Relaxed surfaces of AgCd2GaS4 (Pmn21)

Miller indices refer to the conventional cell with roughly a = 8.1 Å, b = 6.9 Å, c = 6.6 Å. A slab's termination, or an adsorbate's site, needn't be the most stable one. Unless it was free, the lattice is the bulk crystal's, which may come from another functional.

A (110) slab (4 Ag, 8 Cd, 4 Ga and 16 S atoms), relaxed in r2SCAN:
32
Lattice="6.6316 0 0 0 10.7156 0 0 0 24.0118" pbc="T T F"
S 2.579 10.24 7.229
S 5.823 7.341 7.666
Ag 0.29 9.549 7.777
Cd 3.56 8.179 8.107
S 2.585 2.969 8.449
Ga 3.243 0.847 8.918
S 5.574 0.775 8.892
Cd 0.201 2.897 9.024
S 2.219 6.717 9.667
Ga 6.568 6.797 9.706
Cd 3.296 4.525 10.313
S 5.829 4.711 10.366
S 2.532 0.061 10.979
Cd 6.608 10.581 11.052
Ag 3.258 8.332 11.347
S 5.818 8.201 11.37
S 2.502 3.872 12.642
Ag 6.574 3.74 12.665
S 5.848 1.296 13.032
Cd 3.292 1.492 12.96
S 2.513 7.361 13.646
Cd 6.611 7.547 13.699
Ga 3.252 5.276 14.305
S 5.535 5.356 14.345
Cd 3.517 9.175 14.988
Ga 6.559 0.51 15.093
S 2.258 0.582 15.12
S 5.901 9.104 15.563
Cd 0.244 3.894 15.904
Ag 3.605 2.524 16.235
S 2.507 4.732 16.346
S 5.895 1.833 16.783

A (010) slab (4 Ag, 8 Cd, 4 Ga and 16 S atoms), relaxed in r2SCAN:
32
Lattice="6.6316 0 0 0 8.1765 0 0 0 25.8296" pbc="T T F"
S 5.953 2.201 7.034
S 5.953 5.975 7.034
Cd 3.68 2.049 7.845
Cd 3.68 6.127 7.845
S 2.263 4.088 8.08
Ga 6.579 4.088 8.101
Ag 6.511 0 8.191
S 2.463 0 8.608
S 5.85 4.088 10.322
Ag 3.287 4.088 10.449
S 5.532 0 10.656
Ga 3.249 0 10.77
S 2.518 1.932 11.731
Cd 6.594 2.065 11.652
Cd 6.594 6.112 11.652
S 2.518 6.244 11.731
S 5.834 2.156 14.099
S 5.834 6.02 14.099
Cd 3.278 2.023 14.178
Cd 3.278 6.153 14.178
Ga 6.565 4.088 15.06
S 2.217 4.088 15.174
Ag 6.603 0 15.381
S 2.534 0 15.508
S 5.779 4.088 17.221
Ag 3.195 4.088 17.638
Ga 3.263 0 17.729
S 5.578 0 17.749
Cd 0.364 2.039 17.984
Cd 0.364 6.138 17.984
S 2.637 1.887 18.796
S 2.637 6.29 18.796

A (120) slab (8 Ag, 16 Cd, 8 Ga and 32 S atoms), relaxed in r2SCAN:
64
Lattice="6.6316 0 0 0 17.7593 0 0 0 28.1162" pbc="T T F"
S 5.835 4.39 7.129
S 2.602 7.294 7.527
Cd 3.575 5.057 7.783
Ag 0.335 6.434 7.858
S 5.9 0.94 8.613
Ga 6.53 3.089 8.833
S 2.212 3.156 8.763
Cd 3.62 1.215 9.383
Ga 3.254 8.038 9.541
S 5.585 8.004 9.492
S 2.589 10.2 9.782
Cd 0.196 9.977 10.3
S 5.919 14.723 10.285
Ag 6.497 17.192 10.557
S 5.817 4.017 10.861
Ag 3.245 4.122 10.921
Cd 3.661 15.231 11.022
S 2.443 17.403 10.955
Cd 6.607 6.392 11.193
S 2.535 6.612 11.222
Cd 3.323 11.159 12.003
S 5.854 11.405 12.07
S 2.266 13.466 12.102
Ga 6.617 13.599 12.088
S 5.538 0.449 12.8
Ga 3.256 0.523 12.925
Cd 6.596 2.742 12.902
S 2.522 2.678 13.001
S 5.85 7.287 13.497
Cd 3.291 7.422 13.508
Ag 6.617 9.725 13.906
S 2.545 9.804 14.013
S 5.861 14.421 14.103
Ag 3.301 14.5 14.21
Cd 6.607 16.803 14.609
S 2.534 16.938 14.619
S 5.838 3.788 15.115
Cd 3.28 3.724 15.214
Ga 6.571 5.942 15.191
S 2.222 6.017 15.316
Ga 3.301 10.626 16.028
S 5.582 10.759 16.014
S 2.538 12.82 16.047
Cd 0.007 13.066 16.114
Cd 3.291 0.074 16.923
S 5.851 17.613 16.894
Cd 0.345 8.994 17.094
Ag 6.56 2.344 17.196
S 5.759 6.822 17.161
S 2.501 2.449 17.255
Ag 3.181 7.033 17.559
S 2.603 9.502 17.831
Cd 3.512 14.248 17.817
S 5.905 14.025 18.334
S 2.27 16.221 18.625
Ga 6.57 16.187 18.575
Cd 0.305 5.25 18.733
Ga 3.215 3.377 19.283
S 5.528 3.31 19.353
S 2.584 5.526 19.503
Ag 3.651 0.032 20.258
Cd 0.26 1.408 20.334
S 5.918 16.931 20.589
S 2.52 2.076 20.987

A (100) slab (4 Ag, 8 Cd, 4 Ga and 16 S atoms), relaxed in r2SCAN with the first 16 atoms held:
32
Lattice="6.6316 0 0 0 6.926 0 0 0 28.8522" pbc="T T F"
S 2.575 2.252 11.288
Cd 3.349 4.683 11.408
Cd 0.033 2.243 11.455
S 5.891 4.674 11.575
S 5.877 0.926 13.476
Ag 3.321 1.104 13.476
Ga 0.007 5.698 13.476
S 2.289 5.679 13.476
S 5.891 4.674 15.377
Cd 0.033 2.243 15.496
Cd 3.349 4.683 15.543
S 2.575 2.252 15.663
Ga 3.322 1.228 17.564
S 5.605 1.247 17.564
Ag 0.005 5.822 17.564
S 2.561 6 17.564
S 5.978 4.888 6.922
S 2.621 2.265 7.486
Cd 0.213 2.817 7.838
Cd 3.742 4.505 7.761
Ag 6.551 5.662 9.256
Ga 3.343 1.24 9.376
S 5.647 1.213 9.369
S 2.54 6.009 9.382
S 2.564 2.241 19.457
Cd 0.01 2.223 19.69
S 5.844 4.649 19.713
Cd 3.272 4.7 19.659
Ag 3.545 0.594 21.141
Ga 0.254 6.028 21.137
S 5.923 0.963 21.751
S 2.257 5.502 21.822
